Relaxed structures from a DFT study of the reaction Si-O + NH3 → Si-NH2 + H-O of one molecule with one Si-O bond in amorphous Al2SiO5

They can include metastable forms, forms that only their symmetry keeps from distorting, and reference structures, such as a clean host or a free molecule. Many lattices were held, and may come from another functional. Learned potentials proposed many of the starting structures, and made any amorphous part.

A cell of the film with the gas or its products, at a minimum along the reaction's path (28 Al, 3 H, 1 N, 70 O and 14 Si atoms), relaxed in r2SCAN+rVV10:
116
Lattice="10.8917 -0.079 0.1171 -0.082 11.3773 -0.0126 0.1169 -0.006 10.499" pbc="T T T"
Al 9.412 3.277 0.135
O 0.593 11.339 0.241
O 1.928 6.44 0.359
O 6.254 6.365 0.358
O 1.706 8.946 0.444
Al 0.318 7.734 0.51
O 8.339 8.264 0.591
O 10.87 2.65 0.791
H 2.298 4.018 0.794
O 5.257 0.717 0.854
Al 3.813 1.965 0.931
Si 0.885 10.169 1.245
O 7.217 10.568 1.331
O 2.109 1.87 1.422
O 8.601 4.126 1.399
O 4.021 7.518 1.356
O 10.432 9.131 1.501
Si 6.57 0.567 1.827
N 2.113 4.255 1.776
Al 2.956 6.034 1.78
O 7.453 1.906 1.853
O 4.588 5.17 1.912
O 10.388 6.716 1.932
Al 5.553 6.754 1.95
Si 0.859 2.831 2.058
Al 9.085 8.006 2.229
H 2.861 3.762 2.267
Si 7.814 3.376 2.579
O 1.732 10.33 2.588
O 4.336 2.418 2.672
O 7.07 7.466 2.703
O 0.217 1.695 3.03
O 0.112 4.183 3.007
O 6.562 4.212 3.111
Al 0.439 5.946 3.07
O 2.132 6.589 3.261
O 6.086 0.357 3.38
H 10.112 3.89 3.523
Al 4.869 3.987 3.461
O 8.78 3.054 3.849
O 9.128 8.651 3.833
O 5.02 6.91 3.908
Al 4.571 1.3 4.083
Al 9.737 1.642 4.13
Si 6.412 7.713 4.189
Al 2.217 10.094 4.201
O 6.006 9.303 4.414
O 8.663 0.321 4.503
O 3.643 11.178 4.545
O 3.566 4.817 4.62
Al 7.065 10.801 4.63
O 10.558 6.173 4.665
Al 3.292 6.753 4.764
O 2.393 2.216 4.875
O 5.184 2.738 4.987
O 3.231 8.733 4.964
O 0.826 10.298 5.241
O 7.464 7.359 5.372
Si 8.775 8.381 5.375
Al 4.625 9.962 5.463
O 10.562 1.381 5.718
Al 2.846 3.683 5.775
O 5.997 -0.014 5.9
O 8.198 9.818 5.916
Si 1.236 1.796 5.963
Si 0.09 6.781 5.982
O 1.704 7.03 6.089
Al 9.333 11.25 6.141
O 9.992 7.985 6.353
Al 5.521 3.458 6.544
O 4.075 6.761 6.547
O 1.237 3.314 6.678
O 6.043 5.079 6.775
Si 1.014 10.554 6.847
O 1.853 0.646 6.914
Al 2.965 8.208 7.027
O 4.52 9.293 7.085
O 3.873 3.455 7.208
O 10.521 5.594 7.183
Al 6.666 0.62 7.382
O 8.404 0.677 7.389
O 10.391 10.756 7.508
O 6.452 2.385 7.648
O 8.482 4.019 7.606
Si 5.185 6.162 7.598
O 1.852 9.444 7.563
Si 9.383 5.239 8.25
O 5.972 7.404 8.319
Al 0.77 3.487 8.442
O 1.957 5.089 8.459
Al 5.585 9.234 8.494
Si 7.589 3.134 8.632
O 5.769 11.146 8.614
Al 9.637 0.634 8.77
O 0.147 1.775 8.758
O 2.962 7.533 8.823
Al 3.458 3.916 8.91
O 8.521 6.399 8.859
O 4.593 5.357 8.956
Si 1.744 6.482 9.211
O 0.306 7.191 9.331
O 2.106 2.971 9.445
O 10.266 4.332 9.352
O 7.121 9.12 9.417
O 8.567 2.15 9.524
O 6.901 4.024 9.727
Al 7.352 7.306 9.715
O 4.48 9.49 9.919
O 9.064 10.828 9.917
Al 4.586 11.24 9.902
O 3.301 0.846 10.011
Al 1.494 1.452 10.2
O 4.409 3.389 10.424
Al 5.546 4.789 10.474
Al 3.366 8.28 10.467
Si 8.089 9.801 10.568

A cell of the film after the reaction (28 Al, 3 H, 1 N, 70 O and 14 Si atoms), relaxed in r2SCAN+rVV10:
116
Lattice="10.8917 -0.079 0.1171 -0.082 11.3773 -0.0126 0.1169 -0.006 10.499" pbc="T T T"
Al 9.404 3.224 0.143
Si 7.984 9.784 0.079
O 0.634 0.023 0.331
O 2.03 6.622 0.328
O 6.244 6.336 0.383
O 1.709 9.031 0.414
Al 0.342 7.792 0.504
O 8.359 8.241 0.601
H 2.435 4.017 0.721
O 5.309 0.722 0.842
O 10.866 2.615 0.808
H 1.077 4.798 0.908
Al 3.839 1.961 0.969
Si 0.887 10.204 1.272
O 7.257 10.557 1.346
O 8.621 4.121 1.398
O 4.048 7.531 1.408
O 2.148 1.95 1.463
N 1.85 4.414 1.462
O 10.441 9.147 1.521
Si 6.608 0.561 1.828
Al 2.954 6.033 1.781
O 7.5 1.895 1.878
O 4.533 5.139 1.919
O 10.445 6.727 1.932
Al 5.554 6.722 1.982
Si 0.888 2.86 2.067
Al 9.104 7.998 2.237
Si 7.824 3.386 2.585
O 1.748 10.333 2.608
O 4.381 2.367 2.68
O 7.092 7.437 2.716
O 0.226 1.728 3.04
O 0.186 4.204 3.07
O 6.538 4.2 3.078
Al 0.444 5.986 3.125
O 2.145 6.566 3.277
O 6.115 0.33 3.377
Al 4.83 3.956 3.432
H 10.184 3.9 3.576
O 9.155 8.627 3.846
O 8.796 3.091 3.86
O 5.045 6.884 3.922
Al 4.623 1.271 4.092
Al 9.737 1.661 4.129
Si 6.435 7.695 4.2
Al 2.233 10.096 4.218
O 6.023 9.285 4.418
O 8.67 0.331 4.499
O 3.569 4.804 4.62
Al 7.085 10.788 4.63
O 3.665 11.166 4.555
O 10.538 6.191 4.703
Al 3.324 6.728 4.772
O 2.382 2.209 4.881
O 5.192 2.724 4.991
O 3.237 8.719 4.976
O 0.835 10.313 5.242
O 7.484 7.352 5.39
Si 8.792 8.375 5.389
Al 4.648 9.949 5.466
O 10.552 1.392 5.725
Al 2.843 3.673 5.766
O 6.007 -0.022 5.894
O 8.212 9.819 5.905
Si 1.226 1.806 5.967
Si 0.087 6.784 6.024
O 1.701 7.02 6.121
Al 9.335 11.261 6.138
O 9.997 7.994 6.39
Al 5.522 3.454 6.541
O 4.087 6.75 6.54
O 1.228 3.329 6.677
O 6.054 5.07 6.789
Si 1.016 10.568 6.848
O 1.84 0.664 6.931
Al 2.977 8.221 7.006
O 4.542 9.282 7.084
O 3.871 3.467 7.199
O 10.514 5.588 7.216
Al 6.654 0.605 7.389
O 8.392 0.663 7.392
O 1.866 9.46 7.55
O 10.389 10.756 7.503
O 8.48 3.997 7.633
Si 5.187 6.152 7.603
O 6.438 2.371 7.652
Si 9.377 5.218 8.281
O 5.973 7.388 8.335
Al 0.755 3.463 8.442
O 1.95 5.084 8.536
Al 5.575 9.216 8.516
Si 7.571 3.113 8.646
O 5.753 11.131 8.622
Al 9.622 0.615 8.77
O 0.107 1.776 8.769
O 2.981 7.562 8.777
Al 3.448 3.906 8.901
O 8.515 6.377 8.892
O 4.586 5.348 8.958
Si 1.767 6.531 9.183
O 0.314 7.201 9.342
O 2.121 2.899 9.371
O 10.264 4.31 9.379
O 7.11 9.1 9.449
O 8.535 2.119 9.541
O 6.876 3.996 9.742
Al 7.34 7.284 9.739
O 4.477 9.467 9.941
O 9.078 10.787 9.902
Al 4.587 11.218 9.933
O 3.294 0.808 10.103
Al 1.493 1.466 10.237
O 4.373 3.39 10.436
Al 5.527 4.776 10.476
Al 3.351 8.255 10.501
